Relaxed surfaces of AlZn (P4/mmm)

Miller indices refer to the conventional cell with roughly a = 2.8 Å, c = 11.7 Å. A slab's termination, or an adsorbate's site, needn't be the most stable one. Unless it was free, the lattice is the bulk crystal's, which may come from another functional.

A (103) slab (12 Al and 12 Zn atoms), relaxed in RPBE:
24
Lattice="2.8689 0 0 0 14.6824 0 0 0 20.9775" pbc="T T F"
Zn 0 14.537 6.839
Zn 1.434 2.228 6.945
Zn 0 4.577 7.034
Al 0 9.572 6.958
Al 1.434 12.109 6.954
Al 1.434 7.032 7.059
Zn 1.434 0.592 9.314
Al 0 7.92 9.337
Al 1.434 10.481 9.277
Zn 0 12.927 9.288
Zn 0 2.933 9.398
Al 1.434 5.383 9.386
Al 0 6.309 11.64
Al 1.434 8.846 11.591
Zn 0 11.296 11.58
Zn 0 1.301 11.69
Al 1.434 3.748 11.701
Zn 1.434 13.637 11.663
Al 1.434 7.196 13.919
Zn 0 9.652 13.943
Al 1.434 2.12 14.024
Al 0 4.656 14.02
Zn 1.434 12.001 14.032
Zn 0 14.374 14.138

A (103) slab with Cl added as an adsorbate (24 Al, 1 Cl and 24 Zn atoms), relaxed in RPBE with the first 24 atoms held:
49
Lattice="5.7379 0 0 0 14.6824 0 0 0 20.9775" pbc="T T F"
Zn 0 14.537 5.589
Zn 2.869 14.537 5.589
Zn 1.434 2.228 5.695
Zn 4.303 2.228 5.695
Al 0 9.572 5.708
Al 2.869 9.572 5.708
Al 1.434 12.109 5.704
Al 4.303 12.109 5.704
Zn 0 4.577 5.784
Zn 2.869 4.577 5.784
Al 1.434 7.032 5.809
Al 4.303 7.032 5.809
Al 1.434 10.481 8.027
Al 4.303 10.481 8.027
Zn 0 12.927 8.038
Zn 2.869 12.927 8.038
Zn 1.434 0.592 8.064
Zn 4.303 0.592 8.064
Zn 0 2.933 8.148
Zn 2.869 2.933 8.148
Al 1.434 5.383 8.136
Al 4.303 5.383 8.136
Al 0 7.92 8.087
Al 2.869 7.92 8.087
Al 1.429 8.853 10.344
Al 4.309 8.853 10.344
Zn 0 11.313 10.32
Zn 2.869 11.301 10.32
Zn 0 1.318 10.439
Zn 2.869 1.327 10.431
Al 0 6.241 10.418
Al 2.869 6.285 10.385
Zn 1.437 13.658 10.402
Zn 4.301 13.658 10.402
Al 1.413 3.758 10.469
Al 4.325 3.758 10.469
Al 1.433 7.166 12.642
Al 4.305 7.166 12.642
Zn 0 9.649 12.675
Zn 2.869 9.628 12.682
Al 1.422 2.152 12.79
Al 4.316 2.152 12.79
Al 2.869 4.65 12.762
Zn 1.435 12.009 12.774
Zn 4.303 12.009 12.774
Zn 0 14.389 12.9
Zn 2.869 14.411 12.901
Al 0 4.645 13.315
Cl 0 4.815 15.506

A (103) slab with Cl added as an adsorbate (24 Al, 1 Cl and 24 Zn atoms), relaxed in RPBE with the first 24 atoms held:
49
Lattice="5.7379 0 0 0 14.6824 0 0 0 20.9775" pbc="T T F"
Zn 0 14.537 5.589
Zn 2.869 14.537 5.589
Zn 1.434 2.228 5.695
Zn 4.303 2.228 5.695
Al 0 9.572 5.708
Al 2.869 9.572 5.708
Al 1.434 12.109 5.704
Al 4.303 12.109 5.704
Zn 0 4.577 5.784
Zn 2.869 4.577 5.784
Al 1.434 7.032 5.809
Al 4.303 7.032 5.809
Al 1.434 10.481 8.027
Al 4.303 10.481 8.027
Zn 0 12.927 8.038
Zn 2.869 12.927 8.038
Zn 1.434 0.592 8.064
Zn 4.303 0.592 8.064
Zn 0 2.933 8.148
Zn 2.869 2.933 8.148
Al 1.434 5.383 8.136
Al 4.303 5.383 8.136
Al 0 7.92 8.087
Al 2.869 7.92 8.087
Al 4.303 8.848 10.348
Al 1.434 8.871 10.317
Zn 0 11.319 10.312
Zn 2.869 11.319 10.312
Zn 0.005 1.327 10.433
Zn 2.864 1.327 10.433
Al 0 6.26 10.409
Al 2.868 6.26 10.409
Zn 1.434 13.671 10.395
Zn 4.303 13.67 10.393
Al 4.303 3.751 10.464
Al 1.434 3.789 10.557
Al 1.434 7.279 12.582
Al 4.303 7.152 12.653
Zn 2.881 9.662 12.663
Zn 5.726 9.662 12.663
Al 1.434 2.067 12.757
Al 4.303 2.133 12.806
Zn 1.434 12.015 12.752
Zn 4.303 12.019 12.764
Zn 2.874 14.381 12.9
Zn 5.733 14.381 12.9
Al 2.888 4.605 12.962
Al 5.719 4.605 12.962
Cl 1.434 4.88 14.996

A (103) slab with OH added as an adsorbate (24 Al, 1 H, 1 O and 24 Zn atoms), relaxed in RPBE with the first 24 atoms held:
50
Lattice="5.7379 0 0 0 14.6824 0 0 0 20.9775" pbc="T T F"
Zn 0 14.537 5.589
Zn 2.869 14.537 5.589
Zn 1.434 2.228 5.695
Zn 4.303 2.228 5.695
Al 0 9.572 5.708
Al 2.869 9.572 5.708
Al 1.434 12.109 5.704
Al 4.303 12.109 5.704
Zn 0 4.577 5.784
Zn 2.869 4.577 5.784
Al 1.434 7.032 5.809
Al 4.303 7.032 5.809
Al 1.434 10.481 8.027
Al 4.303 10.481 8.027
Zn 0 12.927 8.038
Zn 2.869 12.927 8.038
Zn 1.434 0.592 8.064
Zn 4.303 0.592 8.064
Zn 0 2.933 8.148
Zn 2.869 2.933 8.148
Al 1.434 5.383 8.136
Al 4.303 5.383 8.136
Al 0 7.92 8.087
Al 2.869 7.92 8.087
Zn 0 11.368 10.231
Zn 2.869 11.284 10.324
Zn 0 1.291 10.439
Zn 2.869 1.299 10.437
Al 1.43 3.711 10.42
Al 4.308 3.711 10.42
Al 2.869 6.28 10.382
Al 1.428 8.826 10.391
Al 4.31 8.826 10.391
Zn 1.444 13.661 10.399
Zn 4.294 13.661 10.399
Al 0 6.287 10.461
Zn 0 9.94 12.459
Al 0 4.518 12.696
Al 2.869 4.606 12.748
Zn 2.869 9.617 12.657
Al 1.445 2.099 12.783
Al 4.294 2.099 12.783
Al 1.467 7.121 12.766
Al 4.271 7.121 12.766
Zn 1.478 12.093 12.793
Zn 4.26 12.093 12.793
Zn 0 14.408 12.888
Zn 2.869 14.421 12.948
O 0 7.357 14.029
H 0 8.18 14.558

A (103) slab with OH added as an adsorbate (24 Al, 1 H, 1 O and 24 Zn atoms), relaxed in RPBE with the first 24 atoms held:
50
Lattice="5.7379 0 0 0 14.6824 0 0 0 20.9775" pbc="T T F"
Zn 0 14.537 5.589
Zn 2.869 14.537 5.589
Zn 1.434 2.228 5.695
Zn 4.303 2.228 5.695
Al 0 9.572 5.708
Al 2.869 9.572 5.708
Al 1.434 12.109 5.704
Al 4.303 12.109 5.704
Zn 0 4.577 5.784
Zn 2.869 4.577 5.784
Al 1.434 7.032 5.809
Al 4.303 7.032 5.809
Al 1.434 10.481 8.027
Al 4.303 10.481 8.027
Zn 0 12.927 8.038
Zn 2.869 12.927 8.038
Zn 1.434 0.592 8.064
Zn 4.303 0.592 8.064
Zn 0 2.933 8.148
Zn 2.869 2.933 8.148
Al 1.434 5.383 8.136
Al 4.303 5.383 8.136
Al 0 7.92 8.087
Al 2.869 7.92 8.087
Al 1.435 8.908 10.303
Al 4.303 8.869 10.331
Zn 0.001 11.325 10.32
Zn 2.868 11.325 10.32
Al 4.301 3.673 10.4
Al 0.013 6.274 10.419
Al 2.855 6.273 10.419
Zn 1.435 13.644 10.408
Zn 4.303 13.659 10.413
Zn 0.024 1.283 10.452
Zn 2.843 1.284 10.452
Al 1.432 3.731 10.465
Al 4.304 7.221 12.585
Al 1.436 7.34 12.613
Al 2.943 4.524 12.74
Al 5.656 4.527 12.739
Zn 2.874 9.686 12.671
Zn 5.733 9.685 12.671
Al 1.431 2.094 12.775
Al 4.301 2.067 12.804
Zn 1.434 12.029 12.766
Zn 4.302 12.017 12.804
Zn 0.002 14.372 12.93
Zn 2.863 14.372 12.929
O 1.437 5.541 13.749
H 1.437 5.563 14.729

A (103) slab (24 Al and 24 Zn atoms), relaxed in RPBE with the first 24 atoms held:
48
Lattice="5.7379 0 0 0 14.6824 0 0 0 20.9775" pbc="T T F"
Zn 0 14.537 5.589
Zn 2.869 14.537 5.589
Zn 1.434 2.228 5.695
Zn 4.303 2.228 5.695
Al 0 9.572 5.708
Al 2.869 9.572 5.708
Al 1.434 12.109 5.704
Al 4.303 12.109 5.704
Zn 0 4.577 5.784
Zn 2.869 4.577 5.784
Al 1.434 7.032 5.809
Al 4.303 7.032 5.809
Al 1.434 10.481 8.027
Al 4.303 10.481 8.027
Zn 0 12.927 8.038
Zn 2.869 12.927 8.038
Zn 1.434 0.592 8.064
Zn 4.303 0.592 8.064
Zn 0 2.933 8.148
Zn 2.869 2.933 8.148
Al 1.434 5.383 8.136
Al 4.303 5.383 8.136
Al 0 7.92 8.087
Al 2.869 7.92 8.087
Al 1.434 8.858 10.341
Al 4.304 8.858 10.341
Zn 0 11.309 10.319
Zn 2.869 11.308 10.321
Zn 0 1.299 10.437
Zn 2.869 1.297 10.434
Al 1.435 3.726 10.441
Al 4.303 3.726 10.441
Al 0 6.287 10.388
Al 2.869 6.29 10.389
Zn 1.434 13.65 10.406
Zn 4.304 13.65 10.406
Al 1.434 7.174 12.648
Al 4.304 7.174 12.648
Zn 0 9.638 12.666
Zn 2.869 9.634 12.667
Al 1.436 2.123 12.783
Al 4.302 2.123 12.783
Al 0 4.628 12.773
Al 2.869 4.63 12.774
Zn 1.436 12.001 12.784
Zn 4.302 12.001 12.784
Zn 0 14.382 12.907
Zn 2.869 14.38 12.909
